Relaxed structures from a DFT study of these cases:
- an O vacancy with 2 N in place of 2 O beside it near the interface of amorphous HfO2 on amorphous InGa3Zn2O8
- an O vacancy near the interface of amorphous HfO2 on amorphous InGa3Zn2O8

They can include metastable forms and reference structures, such as a clean host or a free molecule. Learned potentials proposed many of the starting structures, and made any amorphous part.

A periodic cell (Ga30Hf40In10N2O157Zn20, charge +2, net moment 2 μB), relaxed in r2SCAN:
259
Lattice="11 0 0 0 11 0 0 0 25.96" pbc="T T T"
O 6.361 8.342 0.011
Ga 0.848 4.794 0.202
O 0.592 1.267 0.344
Ga 1.818 9.288 0.553
O 4.527 5.709 0.71
O 4.32 10.959 0.652
O 0.517 8.008 0.828
O 3.481 8.43 0.898
Zn 4.732 1.872 0.973
O 10.243 5.791 0.964
In 9.675 2.439 1.087
O 7.61 9.968 1.3
O 1.833 5.508 1.638
Zn 7.222 0.856 1.745
O 7.175 5.846 1.673
Zn 7.059 7.915 1.794
In 9.806 9.796 1.799
O 1.042 10.33 1.911
Ga 1.371 1.276 2.091
O 3.125 2.018 2.146
O 6.198 2.602 2.143
Zn 5.711 4.558 2.065
Ga 4.524 9.774 2.113
O 0.522 3.02 2.311
Ga 0.515 6.735 2.279
O 8.96 7.827 2.284
O 9.273 0.811 2.428
In 3.488 6.798 2.433
Ga 8.857 5.582 2.542
O 8.839 3.694 2.6
Zn 2.608 3.843 2.604
O 5.283 8.095 2.868
O 5.779 0.078 3.005
O 1.704 7.842 3.151
O 4.225 4.916 3.293
O 3.341 10.192 3.463
O 10.526 5.804 3.553
Zn 4.043 1.047 3.708
Zn 7.458 2.899 3.714
Ga 1.499 9.662 3.708
Ga 0.112 4.052 3.833
O 10.274 9.642 3.947
O 1.124 0.758 4.002
O 8.064 6.124 4.239
O 1.85 4.348 4.404
In 10.027 0.8 4.483
In 9.023 7.976 4.479
Ga 6.707 10.681 4.538
O 7.092 8.922 4.728
O 3.571 6.995 4.782
Ga 5.474 7.864 4.782
O 7.949 1.075 4.89
O 10.266 2.952 5.025
Ga 3.42 5.117 5.002
O 6.486 3.718 5.114
O 3.666 2.017 5.261
Ga 7.253 5.281 5.637
O 1.619 9.351 5.563
In 1.861 1.25 5.939
O 5.906 6.483 5.909
O 5.855 0.288 6.042
Ga 2.788 8.074 6.074
Zn 4.902 3.105 6.253
O 9.805 7.878 6.394
O 4.561 8.756 6.382
O 10.748 0.332 6.498
Ga 7.418 1.284 6.743
O 3.638 4.654 6.75
Zn 0.004 9.348 6.653
Ga 10.449 3.405 6.807
Ga 4.672 10.454 7.138
O 10.991 5.125 7.169
O 8.261 5.213 7.206
O 1.102 2.66 7.279
O 2.945 0.066 7.361
O 9.02 2.367 7.458
O 6.272 2.512 7.518
Ga 9.68 6.416 7.472
Zn 1.893 5.246 7.558
Zn 5.444 7.229 7.595
O 2.131 7.295 7.588
O 8.204 10.87 7.783
Ga 9.856 0.732 8.143
O 7.071 7.86 8.459
O 0.378 9.757 8.618
In 7.654 3.703 8.724
Ga 2.139 10.31 8.846
O 5.555 10.652 8.751
Zn 1.925 2.445 8.932
Ga 7.332 9.624 8.913
Zn 5.458 1.659 9.125
O 3.874 2.887 9.169
O 4.491 6.705 9.199
O 9.955 7.082 9.206
Ga 2.695 7.374 9.413
Ga 4.246 4.722 9.514
O 3.401 9.175 9.545
O 6.119 4.802 9.633
O 2.362 5.445 9.594
O 10.455 1.252 9.747
O 9.383 4.146 9.804
O 2.177 0.673 10.047
O 7.245 2.075 10.019
Ga 10.591 8.732 9.986
O 8.884 9.567 10.206
In 6.481 6.846 10.284
Ga 9.686 5.825 10.511
O 1.203 7.867 10.591
O 6.399 9.196 10.643
Ga 4.723 10.06 10.647
O 1.445 3.141 10.691
Zn 0.571 0.319 11.088
O 4.975 0.979 11.104
In 10.389 2.905 11.116
In 3.23 2.093 11.335
Ga 1.882 4.888 11.413
O 8.165 6.204 11.43
O 3.746 4.227 11.474
O 10.995 5.196 11.61
Ga 6.546 2.011 11.663
Ga 7.819 9.754 11.722
O 0.003 9.639 11.938
O 5.452 6.55 12.085
O 7.397 0.483 12.445
O 4.35 9.448 12.351
Ga 1.029 8.048 12.488
O 10.728 1.412 12.563
Zn 7.843 4.715 12.607
Ga 5.033 4.864 12.618
O 2.069 6.359 12.754
O 2.504 0.984 12.941
N 6.369 3.452 12.907
Zn 5.649 8.197 13.122
O 7.565 8.695 13.157
O 1.332 3.766 13.252
O 10.502 7.315 13.37
Zn 10.271 10.646 13.423
O 9.396 4.298 13.629
Zn 3.184 10.264 13.559
Hf 0.153 5.411 13.776
Hf 1.222 2.017 14.113
O 1.958 8.601 14.064
Zn 8.896 7.842 14.261
Hf 7.045 0.632 14.432
N 4.368 5.087 14.428
Hf 3.124 6.878 14.633
O 8.792 10.614 14.73
O 4.971 7.747 14.904
O 5.279 1.675 15
O 0.44 10.97 15.081
O 10.528 2.397 15.224
Hf 5.733 3.665 15.181
O 1.66 5.625 15.249
O 5.998 10.285 15.409
O 7.989 2.047 15.465
O 3.119 10.439 15.471
O 7.246 4.877 15.562
O 10.185 5.652 15.642
O 2.419 2.434 15.65
Hf 9.151 3.92 15.726
O 8.058 7.832 15.985
Hf 9.732 0.797 16.087
Hf 1.416 9.444 16.167
Hf 6.198 8.531 16.445
Hf 4.516 0.421 16.467
O 2.651 7.63 16.56
O 10.973 7.952 16.663
Hf 0.735 6.063 17.003
O 5.418 3.795 17.147
O 0.132 3.851 17.132
Hf 1.959 2.979 17.445
O 10.197 10.267 17.433
O 8.505 4.167 17.647
O 5.483 7.008 17.587
O 6.064 1.031 17.703
Hf 9.17 8.355 17.713
O 4.843 9.626 17.724
Hf 6.857 5.407 17.81
O 9.475 1.712 17.891
O 7.471 9.49 17.931
O 2.183 10.003 17.887
O 3.566 1.682 17.952
O 2.308 4.902 18.005
Hf 3.622 7.988 18.402
O 1.035 1.542 18.559
O 8.249 6.719 18.604
Hf 5.351 2.66 18.879
Hf 10.07 3.519 18.876
O 10.781 5.668 18.863
O 1.665 7.478 19.024
Hf 10.203 0.311 19.203
Hf 6.558 10.848 19.295
Hf 2.712 0.329 19.41
O 6.178 4.584 19.488
O 10.138 8.347 19.531
O 3.85 6.384 19.697
O 7.005 1.956 19.87
Hf 1.791 5.579 19.923
O 4.697 0.82 20.042
O 3.346 9.333 20.076
O 8.476 10.69 20.107
O 0.838 3.766 20.189
O 8.884 4.422 20.23
O 0.834 10.649 20.233
O 9.93 1.972 20.444
O 4.196 3.348 20.433
Hf 9.468 6.398 20.394
Hf 0.942 8.659 20.566
O 6.208 9.673 20.981
O 2.379 1.522 21.129
Hf 4.729 5.242 21.194
Hf 7.62 3.225 21.3
O 0.396 6.683 21.279
O 8.082 7.604 21.287
Hf 0.583 2.245 21.528
O 2.652 5.506 21.759
Hf 8.184 9.54 21.811
Hf 4.409 8.966 21.866
Hf 4.212 1.934 22.022
O 6.622 4.834 22.017
O 5.317 7.106 22.017
O 10.314 9.37 21.967
O 2.307 8.344 22.15
O 9.132 5.609 22.412
O 6.214 2.096 22.513
O 4.205 10.886 22.521
O 4.231 3.913 22.91
Hf 7.263 6.601 22.913
O 8.674 2.775 22.965
O 0.454 3.447 23.106
Hf 1.634 6.681 23.093
O 0.453 0.88 23.218
O 7.271 8.626 23.5
O 8.716 10.708 23.488
Hf 10.712 10.095 23.77
Hf 9.633 4.35 23.892
O 3.162 1.654 24.026
O 0.336 8.135 23.993
O 4.326 8.864 24.016
Hf 7.072 2.145 24.396
O 3.128 6.324 24.407
O 0.313 5.735 24.53
O 5.823 5.913 24.462
O 6.064 0.254 24.629
Hf 3.911 10.798 24.555
Hf 1.252 2.144 24.658
O 8.525 6.406 24.684
Hf 4.13 4.436 24.79
O 1.916 10.209 24.94
Hf 7.508 9.937 25.097
O 8.06 3.805 25.155
Hf 4.671 7.397 25.346
O 5.417 2.958 25.395
Hf 10.178 7.299 25.411
O 10.669 3.444 25.52
O 2.326 3.774 25.48
O 9.595 9.37 25.535
Zn 7.209 5.396 25.791
O 8.142 1.169 25.915

A periodic cell (Ga30Hf40In10N2O157Zn20), relaxed in r2SCAN:
259
Lattice="11 0 0 0 11 0 0 0 25.96" pbc="T T T"
Ga 0.852 4.803 0.192
O 0.621 1.273 0.337
Ga 1.817 9.298 0.549
O 4.511 5.711 0.708
O 4.305 10.959 0.66
O 0.593 7.95 0.772
O 10.249 5.782 0.948
O 3.48 8.438 0.91
Zn 4.754 1.863 0.986
In 9.672 2.453 1.078
O 7.657 9.953 1.319
Zn 7.263 0.843 1.743
O 1.823 5.499 1.65
O 7.167 5.852 1.681
Zn 7.065 7.963 1.798
In 9.754 9.823 1.817
O 1.001 10.314 1.907
Ga 1.364 1.268 2.089
O 3.122 2.009 2.15
O 6.198 2.612 2.146
Zn 5.707 4.564 2.053
Ga 4.517 9.77 2.121
O 0.527 3.014 2.305
Ga 0.485 6.741 2.267
O 9.04 7.787 2.298
O 9.313 0.86 2.449
In 3.467 6.798 2.428
Ga 8.849 5.606 2.538
O 8.86 3.713 2.61
Zn 2.597 3.836 2.595
O 5.265 8.088 2.883
O 5.748 0.067 3.022
O 1.672 7.835 3.161
O 4.213 4.913 3.29
O 3.307 10.184 3.454
O 10.527 5.793 3.557
Zn 4.033 1.036 3.704
Zn 7.455 2.909 3.69
Ga 1.474 9.655 3.708
Ga 0.095 4.044 3.816
O 1.126 0.757 4.007
O 10.263 9.663 3.975
O 8.065 6.128 4.251
O 1.839 4.313 4.412
In 10.028 0.814 4.488
In 9.036 7.974 4.473
Ga 6.702 10.672 4.528
O 7.096 8.914 4.728
O 3.557 6.982 4.785
Ga 5.475 7.854 4.779
O 7.947 1.063 4.897
O 10.271 2.953 5.036
Ga 3.4 5.104 4.992
O 6.498 3.714 5.117
O 3.682 2 5.271
Ga 7.257 5.28 5.641
O 1.61 9.343 5.568
In 1.864 1.262 5.936
O 5.904 6.479 5.914
O 5.866 0.265 6.052
Ga 2.78 8.065 6.072
Zn 4.912 3.107 6.248
O 9.804 7.878 6.4
O 4.554 8.747 6.382
O 10.756 0.339 6.514
Ga 7.42 1.27 6.741
O 3.638 4.646 6.738
Zn 10.997 9.355 6.657
Ga 10.457 3.408 6.813
Ga 4.667 10.446 7.137
O 10.998 5.127 7.18
O 8.272 5.213 7.208
O 1.112 2.667 7.288
O 2.941 0.062 7.357
O 9.029 2.365 7.463
O 6.282 2.504 7.513
Ga 9.687 6.419 7.481
Zn 1.904 5.233 7.563
Zn 5.442 7.223 7.598
O 2.131 7.284 7.59
O 8.213 10.868 7.797
Ga 9.864 0.736 8.157
O 7.074 7.856 8.459
O 0.38 9.745 8.629
In 7.667 3.695 8.721
O 5.552 10.65 8.749
Ga 2.138 10.305 8.843
Zn 1.937 2.435 8.941
Ga 7.345 9.617 8.922
Zn 5.459 1.659 9.12
O 3.881 2.883 9.151
O 4.489 6.699 9.199
O 9.965 7.08 9.218
Ga 2.696 7.364 9.415
Ga 4.254 4.713 9.528
O 3.405 9.168 9.526
O 6.129 4.806 9.596
O 2.361 5.434 9.594
O 10.472 1.251 9.76
O 9.399 4.133 9.803
O 2.193 0.666 10.047
O 7.25 2.069 10.011
Ga 10.603 8.732 10.016
O 8.892 9.562 10.219
In 6.483 6.838 10.288
Ga 9.695 5.813 10.515
O 1.219 7.854 10.603
O 6.41 9.201 10.633
Ga 4.73 10.061 10.628
O 1.457 3.129 10.7
Zn 0.597 0.318 11.109
O 4.979 0.982 11.096
In 10.401 2.904 11.139
In 3.239 2.089 11.357
Ga 1.897 4.876 11.424
O 8.169 6.186 11.424
O 3.767 4.219 11.453
O 0.002 5.18 11.614
Ga 6.553 2.013 11.658
Ga 7.816 9.753 11.737
O 0.019 9.625 11.935
O 5.44 6.541 12.066
O 4.364 9.441 12.321
O 7.395 0.479 12.442
Ga 1.056 8.027 12.507
O 10.722 1.394 12.568
Zn 7.839 4.708 12.615
Ga 5.006 4.864 12.671
O 2.086 6.328 12.756
O 2.486 0.948 12.927
N 6.385 3.441 12.904
Zn 5.645 8.174 13.125
O 7.574 8.65 13.137
O 1.313 3.739 13.258
O 10.508 7.301 13.364
Zn 10.264 10.621 13.423
Zn 3.197 10.221 13.546
O 9.393 4.289 13.639
Hf 0.148 5.395 13.793
Hf 1.22 1.992 14.123
O 1.989 8.576 14.058
Zn 8.901 7.823 14.268
Hf 7.035 0.71 14.432
N 4.348 5.033 14.418
Hf 3.206 6.733 14.625
O 8.78 10.641 14.701
O 4.94 7.865 14.91
O 5.259 1.718 14.982
O 0.435 10.932 15.085
O 10.541 2.39 15.232
Hf 5.668 3.751 15.163
O 1.624 5.616 15.259
O 6.033 10.359 15.434
O 8.021 2.045 15.504
O 3.154 10.435 15.452
O 7.26 4.902 15.6
O 2.415 2.354 15.671
O 10.163 5.667 15.651
Hf 9.134 3.924 15.752
O 8.046 7.869 15.979
Hf 9.728 0.789 16.086
Hf 1.477 9.396 16.11
Hf 4.506 0.486 16.439
Hf 6.169 8.567 16.424
O 2.663 7.58 16.563
O 10.973 7.975 16.659
Hf 0.731 6.086 17.005
O 0.122 3.858 17.133
O 5.396 3.826 17.157
Hf 1.943 2.976 17.442
O 10.113 10.274 17.457
O 5.48 7.028 17.578
O 6.051 1.049 17.702
O 8.5 4.168 17.675
Hf 9.147 8.366 17.709
O 4.828 9.645 17.721
Hf 6.847 5.417 17.79
O 9.486 1.725 17.895
O 2.174 9.994 17.858
O 3.562 1.701 17.964
O 2.301 4.899 18.005
O 7.446 9.486 17.954
Hf 3.625 7.992 18.386
O 1.035 1.542 18.559
O 8.244 6.72 18.601
Hf 5.349 2.679 18.873
Hf 10.068 3.525 18.884
O 10.777 5.669 18.866
O 1.66 7.478 19.017
Hf 10.181 0.315 19.209
Hf 6.54 10.852 19.29
Hf 2.71 0.321 19.393
O 6.175 4.598 19.489
O 10.132 8.344 19.526
O 3.849 6.39 19.691
O 7.001 1.969 19.864
Hf 1.79 5.582 19.917
O 4.693 0.822 20.04
O 3.335 9.339 20.069
O 8.458 10.704 20.116
O 0.845 3.765 20.186
O 8.89 4.426 20.248
O 0.829 10.648 20.216
O 4.195 3.353 20.433
Hf 9.459 6.407 20.391
O 9.93 1.977 20.45
Hf 0.933 8.66 20.555
O 6.195 9.676 20.979
O 2.383 1.511 21.123
Hf 4.733 5.247 21.187
Hf 7.611 3.229 21.302
O 0.391 6.684 21.271
O 8.073 7.614 21.286
Hf 0.591 2.243 21.524
O 2.651 5.507 21.749
Hf 8.167 9.549 21.825
Hf 4.398 8.969 21.866
Hf 4.22 1.933 22.017
O 6.622 4.843 22.016
O 5.31 7.112 22.014
O 10.302 9.383 21.953
O 2.301 8.346 22.136
O 9.129 5.63 22.419
O 6.22 2.089 22.512
O 4.216 10.889 22.523
O 4.233 3.913 22.904
Hf 7.259 6.616 22.923
O 8.682 2.78 22.957
O 0.463 3.449 23.094
Hf 1.635 6.681 23.087
O 0.455 0.882 23.213
O 7.265 8.634 23.5
O 8.715 10.702 23.5
Hf 10.701 10.099 23.762
Hf 9.634 4.359 23.884
O 3.168 1.655 24.02
O 0.328 8.137 23.963
O 4.299 8.866 24.008
Hf 7.095 2.155 24.41
O 3.12 6.314 24.393
O 0.312 5.735 24.513
O 5.812 5.911 24.456
Hf 3.924 10.801 24.558
O 6.073 0.254 24.659
Hf 1.261 2.147 24.652
O 8.522 6.44 24.686
Hf 4.14 4.44 24.785
O 1.923 10.216 24.937
O 8.046 3.85 25.121
Hf 7.508 9.928 25.151
O 5.418 2.959 25.401
Hf 10.19 7.31 25.404
Hf 4.668 7.407 25.351
O 10.672 3.445 25.509
O 2.328 3.78 25.474
O 9.62 9.365 25.532
Zn 7.21 5.436 25.797
O 8.191 1.22 25.881
O 6.326 8.332 25.942

A periodic cell (Ga30Hf40In10N2O157Zn20, charge +3, net moment 1 μB), relaxed in r2SCAN:
259
Lattice="11 0 0 0 11 0 0 0 25.96" pbc="T T T"
Ga 0.9 4.869 0.183
O 0.649 1.4 0.441
Ga 1.868 9.336 0.521
O 4.452 10.935 0.638
O 4.581 5.71 0.735
O 0.628 8.001 0.763
Zn 4.886 1.845 0.935
O 3.508 8.439 0.875
In 9.675 2.412 0.998
O 10.317 5.817 0.954
O 7.729 9.914 1.343
O 1.901 5.572 1.635
O 7.274 5.823 1.731
Zn 7.191 7.92 1.749
Zn 7.321 0.794 1.792
In 9.827 9.807 1.842
O 1.059 10.345 1.884
Zn 5.773 4.556 2.048
Ga 1.47 1.314 2.138
O 3.265 1.962 2.092
Ga 4.619 9.76 2.08
O 6.268 2.607 2.153
Zn 2.776 3.849 2.303
Ga 0.537 6.794 2.255
O 9.151 7.763 2.337
In 3.517 6.809 2.409
O 9.387 0.855 2.451
O 0.904 3.148 2.53
O 8.976 3.648 2.535
Ga 8.995 5.522 2.544
O 5.373 8.081 2.761
O 5.863 0.037 3.085
O 1.733 7.851 3.188
O 4.205 4.806 3.312
O 3.402 10.145 3.414
Zn 7.596 2.886 3.627
O 10.683 5.781 3.561
Zn 4.132 1.008 3.653
Ga 1.543 9.679 3.651
O 1.218 0.735 4.001
Ga 0.421 4.147 4.006
O 10.364 9.631 4.02
O 8.3 5.974 4.332
In 10.133 0.834 4.465
In 9.164 7.887 4.489
Ga 5.611 7.828 4.595
Ga 6.824 10.642 4.592
O 3.737 7.005 4.685
O 7.216 8.863 4.734
O 8.091 0.996 4.981
O 10.415 2.988 5.038
O 1.878 4.781 5.08
Ga 3.739 5.127 5.101
O 6.718 3.548 5.16
O 3.737 1.889 5.261
O 1.748 9.447 5.542
O 5.993 6.364 5.642
Ga 7.383 5.155 5.666
Ga 2.975 8.174 5.894
In 1.984 1.019 5.971
O 6.009 0.257 6.141
Zn 5.139 2.81 6.151
O 4.742 8.769 6.282
O 9.926 7.744 6.442
O 10.807 0.294 6.493
Zn 0.059 9.301 6.536
Ga 7.58 1.234 6.817
Ga 10.594 3.28 6.835
O 4.154 4.46 6.782
Zn 1.469 5.587 6.779
O 1.228 2.518 7.249
Zn 6.049 7.432 7.207
Ga 4.842 10.385 7.21
O 2.304 7.223 7.344
O 10.782 5.019 7.39
O 3.1 10.905 7.433
O 8.047 5.292 7.454
O 6.412 2.422 7.629
O 9.139 2.381 7.591
Ga 9.546 6.424 7.664
O 8.326 10.865 7.928
Ga 10.003 0.692 8.156
O 7.397 7.972 8.4
O 4.898 6.582 8.515
O 0.518 9.617 8.482
Ga 4.368 4.589 8.672
Zn 2.124 2.302 8.867
In 7.711 3.579 8.903
Ga 2.248 10.14 8.903
O 5.636 10.498 8.903
Ga 3.226 7.185 8.986
O 4.011 2.785 9.145
Zn 5.52 1.533 9.216
Ga 7.478 9.679 9.163
O 10.265 7.002 9.332
O 2.821 5.494 9.605
O 3.447 8.904 9.596
O 10.595 1.176 9.768
O 5.983 4.607 9.789
Ga 10.569 8.787 9.821
O 2.312 0.551 10.017
In 6.452 6.827 9.989
O 7.267 1.893 10.173
O 8.943 9.446 10.355
O 8.983 4.242 10.469
O 1.611 3.075 10.572
O 6.511 8.983 10.827
Ga 4.846 9.88 10.776
Ga 9.83 6.033 10.885
In 10.579 2.914 11.023
Zn 0.705 0.201 11.178
O 8.126 6.682 11.237
O 0.705 9.216 11.229
O 4.96 0.791 11.252
Ga 2.155 4.859 11.27
In 3.211 1.946 11.434
O 0.24 4.956 11.401
O 5.161 6.448 11.6
Ga 5.263 4.641 11.666
Ga 6.495 1.839 11.813
O 3.63 3.912 11.962
Ga 8.189 8.483 11.986
Zn 8.006 4.317 12.273
O 10.567 1.345 12.445
O 4.228 9.183 12.382
O 10.313 6.936 12.62
Zn 9.101 0.237 12.745
N 6.33 3.516 12.727
O 2.08 6.165 12.735
O 2.14 0.732 12.791
Zn 5.515 7.833 12.898
Ga 0.11 8.573 12.878
O 7.247 0.598 12.966
O 9.49 9.435 13.014
O 1.085 3.475 13.438
Zn 2.989 10.091 13.401
O 9.416 4.263 13.481
O 7.287 8 13.524
Hf 0.231 5.278 13.584
Hf 0.93 1.686 14.167
O 1.439 8.537 14.151
N 4.505 5.569 14.54
Hf 2.797 6.904 14.474
O 4.881 6.893 14.611
Zn 8.263 6.837 14.695
Hf 6.646 0.744 14.869
O 4.9 1.891 14.974
Hf 5.813 3.814 14.983
O 10.142 2.18 15.143
O 1.553 5.584 15.214
O 2.857 10.422 15.238
O 0.211 10.863 15.16
O 7.486 2.537 15.292
O 7.301 5.169 15.345
O 10.028 5.793 15.375
O 5.396 10.28 15.534
Hf 9.074 3.912 15.602
O 8.099 10.626 15.593
O 2.208 2.025 15.762
Hf 9.649 0.58 16.25
Hf 1.304 9.499 16.247
Hf 3.919 0.686 16.381
O 7.856 7.649 16.422
O 2.621 7.796 16.492
O 10.859 7.956 16.69
Hf 6.298 8.941 16.76
O 10.945 3.906 16.92
O 5.488 3.997 16.95
Hf 0.53 6.053 16.913
Hf 1.778 3.033 17.424
O 5.382 7.214 17.392
O 5.758 1.068 17.548
O 8.442 4.293 17.516
O 10.408 10.26 17.623
Hf 6.863 5.686 17.652
O 2.447 10.473 17.671
O 9.326 1.691 17.918
O 2.13 4.974 17.921
Hf 9.195 8.374 17.866
O 3.444 2.016 18.064
O 7.622 9.705 18.079
O 5.047 9.584 18.261
Hf 3.638 8.042 18.371
O 0.844 1.768 18.618
Hf 5.334 2.879 18.705
Hf 9.952 3.586 18.812
O 10.676 5.749 18.774
O 8.189 6.803 18.781
O 1.627 7.641 19
Hf 10.073 0.399 19.349
O 6.037 4.858 19.284
Hf 6.395 10.983 19.349
Hf 2.682 0.477 19.481
O 3.806 6.473 19.606
O 10.111 8.395 19.643
O 6.928 2.107 19.726
Hf 1.737 5.707 19.865
O 4.633 0.902 20.07
O 8.791 4.474 20.149
O 3.164 9.464 20.101
O 0.71 3.931 20.179
O 0.811 10.756 20.189
O 8.362 10.861 20.247
O 4.298 3.419 20.395
Hf 9.438 6.429 20.45
O 9.831 2.111 20.492
Hf 0.968 8.761 20.615
O 6.165 9.765 21.037
Hf 4.767 5.319 21.088
O 2.346 1.715 21.15
Hf 7.655 3.206 21.296
O 0.409 6.741 21.253
O 8.093 7.66 21.346
Hf 0.546 2.419 21.541
O 2.664 5.556 21.662
O 6.653 4.866 21.906
Hf 4.368 9.028 21.869
Hf 8.136 9.601 21.868
Hf 4.243 2.027 21.998
O 5.315 7.16 21.997
O 10.315 9.501 21.956
O 2.318 8.369 22.17
O 9.133 5.603 22.395
O 6.261 2.106 22.472
O 4.151 10.957 22.505
O 4.264 3.978 22.86
Hf 7.258 6.623 22.921
O 8.714 2.821 22.983
O 0.522 3.551 23.141
Hf 1.664 6.68 23.068
O 0.437 0.982 23.238
O 7.303 8.635 23.544
O 8.711 10.755 23.527
Hf 10.708 10.169 23.767
Hf 9.643 4.414 23.938
O 0.351 8.187 23.943
O 4.33 8.914 24
O 3.221 1.745 24.054
Hf 7.151 2.139 24.389
O 3.164 6.318 24.371
O 0.349 5.787 24.516
O 5.855 5.903 24.461
Hf 3.97 10.863 24.541
O 6.106 0.272 24.6
Hf 1.308 2.183 24.68
O 8.582 6.388 24.678
Hf 4.19 4.443 24.752
O 1.95 10.334 24.953
O 8.105 3.813 25.192
Hf 7.53 9.944 25.176
Hf 4.697 7.43 25.329
O 5.486 2.973 25.365
Hf 10.226 7.36 25.387
O 10.726 3.494 25.529
O 2.384 3.82 25.535
O 9.644 9.393 25.528
Zn 7.249 5.422 25.823
O 8.193 1.174 25.895
O 6.362 8.326 25.943
